Relaxed point defects in ZnSiPAs (Cc)

Each is one defect in a periodic cell, named by the atoms that it adds and removes. Nearby atoms may have rearranged, and its site needn't be the most stable one. Unless it was free, the lattice is the bulk crystal's, which may come from another functional.

Zn in place of one P atom (As12P11Si12Zn13, charge +3), loosely relaxed in r2SCAN:
48
Lattice="-3.8637 7.7659 -5.3221 -3.9069 7.7659 5.3547 7.7706 7.7659 -0.0326" pbc="T T T"
P -1.994 10.623 -4.05
As 1.955 10.785 -4.023
P 1.897 14.534 -3.987
Si -2.072 8.709 -2.879
Zn 2.215 8.683 -2.903
Zn -2.047 4.769 -2.692
Zn -2.022 12.556 -2.698
Si 1.996 12.706 -2.664
Zn 1.832 16.481 -2.673
As 0.034 4.808 -1.394
Zn -0.074 8.905 -1.413
P -3.933 12.712 -1.366
P 3.832 12.707 -1.363
As -3.817 8.717 -1.348
As 3.998 8.735 -1.318
As 0.034 12.612 -1.348
As -3.843 16.491 -1.334
P -0.071 16.619 -1.321
As 0.068 20.359 -1.328
Si -3.869 14.536 -0.058
Si 3.91 14.532 -0.06
Zn -0.177 22.436 -0.051
Si 0 2.88 -0.028
Si 3.939 6.782 -0.025
Zn -3.941 10.789 -0.022
Zn 3.836 10.799 -0.017
Zn -0.102 14.701 0.023
Si 0.04 18.431 0.02
Zn -3.982 18.535 -0.025
Zn -0.047 6.585 0.195
Si 0.119 10.826 0.152
P -2.048 6.776 1.333
As 2.013 6.914 1.318
As -1.893 10.74 1.338
As 5.869 10.735 1.313
As -5.829 14.506 1.252
P -2.066 14.48 1.339
As 1.98 14.622 1.299
P 1.902 18.387 1.299
P 1.975 10.685 1.385
Si 1.988 16.572 2.627
Si -1.915 4.925 2.651
Zn -2.023 8.704 2.673
Si 1.963 8.84 2.689
Si -1.907 12.688 2.683
Zn 1.862 12.658 2.692
P -3.957 8.824 3.994
P -0.075 12.73 4.001

Zn in place of one P atom (As12P11Si12Zn13, charge -1), relaxed in r2SCAN:
48
Lattice="-3.8637 7.7659 -5.3221 -3.9069 7.7659 5.3547 7.7706 7.7659 -0.0326" pbc="T T T"
P -2.06 10.649 -4.071
P 1.913 14.486 -4.027
As 1.982 10.665 -3.947
Si -1.932 8.823 -2.754
Zn -2.048 4.849 -2.718
Si 1.971 12.658 -2.679
Zn 1.84 16.442 -2.698
Zn 1.921 8.447 -2.609
Zn -1.986 12.526 -2.648
As -0.002 4.851 -1.374
As -3.874 8.718 -1.385
As 3.981 8.724 -1.351
Zn -0.07 8.954 -1.414
P -3.953 12.721 -1.364
P 3.811 12.724 -1.366
As 0.067 20.362 -1.358
As 0.062 12.57 -1.322
As -3.835 16.489 -1.319
P -0.066 16.621 -1.329
Si 0.004 2.909 -0.07
Si 3.937 14.571 -0.068
Zn -0.093 22.417 -0.06
Zn 0.14 6.833 -0.022
Si 3.946 6.79 -0.011
Zn -3.949 10.758 -0.023
Zn 3.772 10.787 -0.013
Si -3.869 14.527 -0.01
Zn -0.038 14.647 -0.048
Si 0.027 18.43 0.006
Zn -3.968 18.548 0.037
Si 0.048 10.654 0.109
P -1.946 6.795 1.244
As 5.85 10.743 1.275
P -1.99 14.436 1.255
As -5.845 14.63 1.275
As 2.004 14.635 1.313
P 1.882 18.411 1.306
As 2.06 6.874 1.401
P 1.891 10.706 1.408
As -1.915 10.775 1.372
Si -1.904 4.942 2.61
Zn -2.012 8.704 2.643
Si 1.985 16.581 2.635
Si 1.976 8.853 2.683
Zn 1.853 12.631 2.707
Si -1.948 12.689 2.679
P -3.958 8.835 3.974
P -0.107 12.744 4.013

Zn in place of one P atom (As12P11Si12Zn13, charge -3), loosely relaxed in r2SCAN:
48
Lattice="-3.8637 7.7659 -5.3221 -3.9069 7.7659 5.3547 7.7706 7.7659 -0.0326" pbc="T T T"
P -2.069 10.601 -4.042
P 1.913 14.453 -4.024
As 1.948 10.584 -3.846
Zn -2.018 4.808 -2.71
Si -1.884 8.78 -2.697
Zn -1.97 12.514 -2.652
Si 1.956 12.63 -2.653
Zn 1.829 16.418 -2.681
Zn 1.845 8.429 -2.534
As 0.012 4.827 -1.354
As -3.879 8.694 -1.383
Zn -0.084 8.916 -1.376
P -3.951 12.699 -1.363
P 3.82 12.698 -1.359
As 3.979 8.678 -1.349
As 0.064 12.634 -1.282
As -3.824 16.457 -1.305
P -0.081 16.625 -1.312
As 0.105 20.314 -1.338
Si 0.013 2.885 -0.07
Zn 0.058 6.948 -0.147
Si 3.967 14.552 -0.054
Zn -0.077 22.372 -0.063
Si 3.93 6.75 0.009
Si 0.092 10.645 0.021
Zn -3.958 10.735 0.001
Zn 3.781 10.749 -0.002
Si -3.853 14.49 0.006
Zn -0.026 14.679 -0.017
Si -0.059 18.435 0.048
Zn -3.963 18.503 0.094
P -1.896 6.754 1.225
As 5.857 10.727 1.289
P -1.983 14.419 1.288
As -5.832 14.606 1.296
As 2.023 14.602 1.335
P 1.847 18.364 1.32
As 2.007 6.833 1.366
As -1.872 10.741 1.351
P 1.889 10.671 1.406
Si -1.922 4.965 2.605
Zn -1.982 8.66 2.616
Si 1.979 8.801 2.672
Si -1.947 12.643 2.684
Zn 1.881 12.584 2.742
Si 2.003 16.545 2.664
P -3.923 8.805 3.983
P -0.106 12.692 4.036

Zn in place of one P atom (As12P11Si12Zn13, charge +2, atomic moments summing to 0.6 μB), loosely relaxed in r2SCAN:
48
Lattice="-3.8637 7.7659 -5.3221 -3.9069 7.7659 5.3547 7.7706 7.7659 -0.0326" pbc="T T T"
P -2.008 10.617 -4.045
As 1.961 10.787 -4.022
P 1.891 14.529 -4.005
Zn 2.224 8.672 -2.908
Si -1.999 8.695 -2.849
Zn -2.047 4.782 -2.701
Zn -2.019 12.548 -2.692
Si 1.984 12.711 -2.663
Zn 1.841 16.471 -2.676
As 0.032 4.801 -1.398
As -3.82 8.707 -1.366
Zn -0.118 8.958 -1.393
P -3.938 12.713 -1.363
P 3.825 12.714 -1.364
As 3.995 8.742 -1.316
As 0.032 12.599 -1.337
As -3.84 16.49 -1.33
P -0.068 16.614 -1.319
As 0.062 20.361 -1.332
Si 3.906 14.542 -0.059
Zn -0.165 22.436 -0.063
Si 0.006 2.881 -0.024
Si 3.933 6.784 -0.026
Zn -3.933 10.768 -0.03
Zn 3.826 10.808 -0.004
Si -3.883 14.531 -0.047
Zn -0.096 14.679 0.01
Si 0.041 18.434 0.006
Zn -3.988 18.539 -0.013
Si 0.153 10.765 0.14
Zn -0.038 6.576 0.192
As -5.855 14.518 1.235
P -2.045 6.774 1.331
As 2.013 6.918 1.326
As 5.865 10.74 1.311
As -1.878 10.751 1.33
P -2.07 14.479 1.332
As 1.976 14.628 1.307
P 1.898 18.392 1.292
P 1.976 10.706 1.418
Si 1.987 16.579 2.624
Si -1.919 4.922 2.656
Zn -2.021 8.714 2.665
Si 1.97 8.847 2.692
Si -1.91 12.681 2.677
Zn 1.861 12.658 2.703
P -3.961 8.836 3.986
P -0.085 12.734 4.003

Zn in place of one P atom (As12P11Si12Zn13, charge -2, atomic moments summing to 0.5 μB), relaxed in r2SCAN:
48
Lattice="-3.8637 7.7659 -5.3221 -3.9069 7.7659 5.3547 7.7706 7.7659 -0.0326" pbc="T T T"
P -2.061 10.61 -4.046
P 1.913 14.46 -4.02
As 1.969 10.614 -3.902
Zn -2.028 4.811 -2.704
Si -1.915 8.786 -2.714
Si 1.967 12.634 -2.665
Zn 1.832 16.415 -2.68
Zn -1.98 12.516 -2.649
Zn 1.875 8.422 -2.538
As 0.011 4.815 -1.361
As -3.881 8.689 -1.371
Zn -0.099 8.916 -1.367
P -3.952 12.7 -1.356
P 3.816 12.703 -1.356
As 3.984 8.683 -1.335
As 0.064 12.624 -1.302
As -3.832 16.455 -1.305
P -0.079 16.612 -1.316
As 0.083 20.328 -1.345
Si 0.016 2.881 -0.066
Zn 0.11 6.893 -0.117
Zn -0.082 22.378 -0.052
Si 3.935 6.751 0.01
Zn -3.95 10.737 -0.005
Si 0.079 10.666 0.044
Zn 3.781 10.757 -0.002
Si -3.862 14.495 0.011
Si 3.953 14.546 -0.044
Zn -0.033 14.664 -0.016
Si -0.009 18.42 0.03
Zn -3.965 18.509 0.067
P -1.916 6.749 1.244
As 5.859 10.712 1.284
P -1.99 14.419 1.29
As -5.839 14.603 1.298
As 2.012 14.609 1.338
P 1.868 18.372 1.317
As 2.027 6.843 1.387
As -1.883 10.743 1.352
P 1.891 10.677 1.403
Si -1.91 4.927 2.613
Zn -1.992 8.665 2.626
Si 1.97 8.816 2.679
Si -1.944 12.644 2.683
Zn 1.867 12.59 2.725
Si 1.997 16.552 2.661
P -3.935 8.802 3.985
P -0.102 12.703 4.028

Zn in place of one As atom (As11P12Si12Zn13, charge +1), loosely relaxed in r2SCAN:
48
Lattice="-3.8637 7.7659 -5.3221 -3.9069 7.7659 5.3547 7.7706 7.7659 -0.0326" pbc="T T T"
P 2.015 14.585 -4.112
P -1.922 10.571 -3.953
As 2.026 10.774 -3.978
Si 2.073 12.83 -2.751
Zn 1.9 8.697 -2.675
Zn -2.211 12.539 -2.738
Zn 1.933 16.449 -2.691
Zn -1.963 4.764 -2.628
Si -1.854 8.731 -2.609
As 3.946 8.692 -1.35
Zn 0.246 12.465 -1.353
P -0.024 16.632 -1.356
As 0.087 4.811 -1.289
As -3.802 8.688 -1.293
P -0.021 8.795 -1.283
P -3.964 12.666 -1.258
P 3.867 12.712 -1.348
As -3.803 16.445 -1.269
As 0.078 20.339 -1.345
Zn 0.031 22.407 -0.051
Si 0.063 2.865 0.023
Si 4.001 6.759 -0.023
Zn 3.792 10.758 -0.023
Si -3.824 14.507 0.042
Si 3.978 14.509 -0.014
Si 0.06 18.442 0.032
Zn -3.909 18.522 0.042
Zn -0.008 6.831 0.07
Si -0.084 10.621 0.084
Zn -3.939 10.711 0.076
Zn -0.066 14.883 0.147
P 1.845 10.599 1.316
As 5.876 10.72 1.302
As 2.022 14.552 1.331
P 1.891 18.361 1.35
P -1.97 6.716 1.374
As 2.103 6.817 1.412
P -1.982 14.444 1.354
As -5.753 14.58 1.384
As -1.952 10.654 1.472
Si -1.905 4.872 2.674
Zn -1.996 8.607 2.746
Si 1.971 8.792 2.69
Zn 1.872 12.506 2.68
Si -1.888 12.633 2.726
Si 1.98 16.537 2.676
P -3.939 8.819 4.02
P -0.048 12.692 4.026

Zn in place of one As atom (As11P12Si12Zn13, charge -3), relaxed in r2SCAN:
48
Lattice="-3.8637 7.7659 -5.3221 -3.9069 7.7659 5.3547 7.7706 7.7659 -0.0326" pbc="T T T"
As -1.866 6.86 -3.979
As 2.074 10.755 -3.971
P 1.959 14.492 -4.029
P -1.97 10.655 -3.941
Zn 1.909 16.405 -2.667
Zn -1.953 4.781 -2.645
Zn 1.869 8.705 -2.634
Si -1.84 8.807 -2.628
Si 1.933 12.705 -2.608
Zn -1.915 12.571 -2.517
P 3.886 12.697 -1.365
As 0.089 4.784 -1.305
As -3.793 8.687 -1.297
As 3.984 8.685 -1.349
P -0.056 8.796 -1.266
Zn 0.102 12.57 -1.314
P -3.937 12.719 -1.308
As -3.777 16.457 -1.286
P -0.003 16.56 -1.299
As 0.044 20.339 -1.325
Zn -0.144 14.542 -0.094
Si 0.074 2.845 0.037
Zn -0.06 6.844 0.022
Si 3.965 6.753 0.012
Si 0.057 10.715 -0.039
Zn -3.891 10.765 0.043
Zn 3.824 10.757 0.002
Si 3.939 14.49 -0.007
Si 0.059 18.37 -0.004
Zn -0.053 22.412 -0.012
Si -3.82 14.519 0.056
Zn -3.908 18.529 0.088
P 1.878 10.54 1.336
As 1.954 14.587 1.291
P 1.914 18.368 1.313
P -2 6.729 1.378
As 2 6.812 1.355
As -1.859 10.706 1.389
As 5.895 10.726 1.353
P -1.999 14.518 1.398
Zn 1.873 12.514 2.617
Si 2.024 16.527 2.641
Si -1.91 4.912 2.718
Zn -1.996 8.684 2.719
Si 2.046 8.759 2.678
Si -1.88 12.657 2.695
P -3.946 8.828 4.039
P -0.041 12.7 4.016

Zn in place of one As atom (As11P12Si12Zn13, charge -2, atomic moments summing to 0.4 μB), relaxed in r2SCAN:
48
Lattice="-3.8637 7.7659 -5.3221 -3.9069 7.7659 5.3547 7.7706 7.7659 -0.0326" pbc="T T T"
As -1.872 6.86 -3.971
As 2.065 10.746 -3.976
P 1.974 14.496 -4.038
P -1.947 10.674 -3.916
Zn 1.911 16.406 -2.669
Zn -1.94 4.778 -2.649
Zn 1.875 8.695 -2.639
Si -1.85 8.805 -2.628
Si 1.995 12.7 -2.628
Zn -1.939 12.645 -2.5
P 3.908 12.696 -1.362
As 0.098 4.792 -1.306
As -3.797 8.68 -1.296
As 3.97 8.683 -1.345
P -0.055 8.783 -1.282
Zn 0.141 12.539 -1.315
P -3.949 12.71 -1.287
As -3.786 16.455 -1.277
P -0.015 16.575 -1.312
As 0.053 20.338 -1.334
Zn -0.188 14.573 -0.108
Si 0.082 2.866 0.042
Zn -0.066 6.846 0.021
Si 3.97 6.756 0.014
Si 0.06 10.667 -0.013
Zn 3.833 10.756 -0.001
Si 3.944 14.489 -0.008
Si 0.054 18.388 -0.002
Zn -0.041 22.412 -0.023
Zn -3.895 10.744 0.051
Si -3.835 14.521 0.059
Zn -3.911 18.528 0.078
As 2.001 6.837 1.344
P 1.89 10.556 1.336
As 5.899 10.722 1.348
As 1.943 14.57 1.271
P 1.906 18.365 1.317
P -1.999 6.725 1.378
As -1.864 10.689 1.401
P -2.008 14.505 1.394
Zn 1.871 12.523 2.628
Si 1.994 16.523 2.643
Si -1.906 4.902 2.711
Zn -1.995 8.669 2.725
Si 2.023 8.774 2.68
Si -1.879 12.649 2.696
P -3.946 8.827 4.03
P -0.045 12.703 4.022

Zn in place of one Si atom (As12P12Si11Zn13, charge -2), relaxed in r2SCAN:
48
Lattice="-3.8637 7.7659 -5.3221 -3.9069 7.7659 5.3547 7.7706 7.7659 -0.0326" pbc="T T T"
As -1.875 6.84 -3.991
P -1.997 10.623 -3.986
As 1.986 10.754 -4.021
P 1.95 14.487 -3.96
Zn 1.936 8.691 -2.698
Si -1.885 8.788 -2.664
Zn -2.026 12.608 -2.672
Si 2.047 12.699 -2.679
Zn 1.889 16.396 -2.656
Zn -1.998 4.78 -2.649
As 3.953 8.712 -1.382
P -0.041 8.806 -1.361
As 0.075 12.565 -1.359
As 0.031 20.345 -1.357
As 0.073 4.803 -1.342
As -3.814 8.687 -1.305
P -3.958 12.696 -1.309
P 3.85 12.685 -1.309
As -3.846 16.458 -1.28
P -0.081 16.589 -1.34
Si 0.032 2.871 0.002
Zn 3.952 6.723 -0.024
Zn -0.053 6.874 0.032
Si 0.05 10.624 -0.023
Zn -3.959 10.744 -0.002
Zn 3.834 10.705 -0.046
Si -3.843 14.511 0.023
Si 3.921 14.518 -0.005
Zn -0.069 14.62 -0.011
Si 0.017 18.413 -0.011
Zn -3.983 18.543 -0.009
Zn -0.09 22.395 0.03
P -2.014 6.722 1.342
As 1.963 6.855 1.341
P 1.883 10.574 1.301
As -1.911 10.69 1.308
As 5.87 10.706 1.337
P -2.008 14.47 1.338
As 1.98 14.619 1.336
P 1.88 18.394 1.288
Zn 1.809 12.513 2.629
Si -1.924 4.896 2.678
Zn -2.031 8.666 2.692
Si 1.928 8.746 2.652
Si -1.881 12.615 2.658
Si 1.925 16.589 2.658
P -0.097 12.644 3.941
P -3.986 8.82 4.017

Si in place of one Zn atom (As12P12Si13Zn11, charge +2), relaxed in r2SCAN:
48
Lattice="-3.8637 7.7659 -5.3221 -3.9069 7.7659 5.3547 7.7706 7.7659 -0.0326" pbc="T T T"
As -1.911 6.818 -3.992
P -1.978 10.615 -3.994
As 1.998 10.719 -3.999
P 1.951 14.503 -4.038
Zn 1.86 8.66 -2.688
Zn -1.993 12.558 -2.668
Si 2.021 12.64 -2.658
Zn 1.898 16.461 -2.657
Zn -2.02 4.731 -2.631
Si -1.929 8.813 -2.643
As 3.926 8.7 -1.365
As 0.052 4.771 -1.339
As -3.843 8.692 -1.3
P -0.068 8.8 -1.35
As 0.053 12.594 -1.343
P -3.933 12.686 -1.326
P 3.836 12.695 -1.336
As -3.819 16.471 -1.324
P -0.055 16.616 -1.341
As 0.051 20.369 -1.321
Si 3.928 6.761 -0.065
Zn -0.041 6.85 -0.005
Si 0.038 10.634 -0.013
Zn -3.946 10.748 0.021
Zn 3.806 10.745 -0.016
Si -3.838 14.517 -0.041
Si 3.926 14.517 -0.013
Zn -0.103 14.652 -0.007
Zn -3.953 18.518 0.017
Si -0.045 22.374 0.008
Si 0.031 2.869 0.057
Si 0.047 18.388 0.063
P -1.994 6.741 1.325
As 2.026 6.839 1.336
P 1.878 10.61 1.317
As -1.904 10.717 1.346
As 5.839 10.732 1.334
P -2.049 14.489 1.341
As 1.971 14.579 1.313
P 1.909 18.353 1.347
Si 1.979 8.792 2.649
Zn 1.815 12.552 2.643
Si -1.875 4.94 2.661
Zn -1.989 8.66 2.667
Si -1.922 12.654 2.668
Si 1.941 16.492 2.651
P -0.09 12.69 4
P -3.957 8.757 4.057

Si in place of one Zn atom (As12P12Si13Zn11, charge +1, atomic moments summing to 0.4 μB), loosely relaxed in r2SCAN:
48
Lattice="-3.8637 7.7659 -5.3221 -3.9069 7.7659 5.3547 7.7706 7.7659 -0.0326" pbc="T T T"
P 1.991 14.501 -4.059
As -1.96 6.831 -4.019
P -1.995 10.632 -4.003
Zn -2.032 4.742 -2.661
Zn 1.857 8.658 -2.679
Si -1.943 8.816 -2.667
Zn -1.995 12.561 -2.662
Si 2.044 12.64 -2.692
Zn 1.915 16.444 -2.683
As 0.038 4.875 -1.354
As 3.926 8.7 -1.356
P -0.084 8.812 -1.354
As 0.072 12.571 -1.358
P -0.042 16.5 -1.358
As -3.844 8.694 -1.297
P -3.938 12.687 -1.32
P 3.84 12.696 -1.335
As -3.822 16.467 -1.327
As 0.054 20.264 -1.272
Si 3.949 6.755 -0.057
Si -0.054 22.391 -0.101
Si 0.018 2.971 0.028
Zn -0.058 6.896 0.011
Si 0.041 10.637 -0.012
Zn -3.95 10.748 0.033
Zn 3.809 10.748 -0.003
Si -3.86 14.519 -0.032
Si 3.927 14.517 -0.002
Zn -0.083 14.589 0.006
Si 0.066 18.28 0.022
Zn -3.951 18.515 0.024
As 2.025 6.833 1.324
P 1.878 10.608 1.331
As 5.85 10.748 1.342
P -2.046 14.496 1.334
As 1.982 14.586 1.346
P 1.898 18.331 1.349
As -1.885 18.464 1.34
P -2.006 6.741 1.36
As -1.902 10.723 1.355
Si -1.908 4.924 2.691
Zn -2.029 8.673 2.696
Si 1.986 8.771 2.65
Zn 1.846 12.544 2.668
Si -1.923 12.673 2.67
Si 1.966 16.515 2.685
P -0.086 12.692 3.999
P -3.966 8.869 4.104
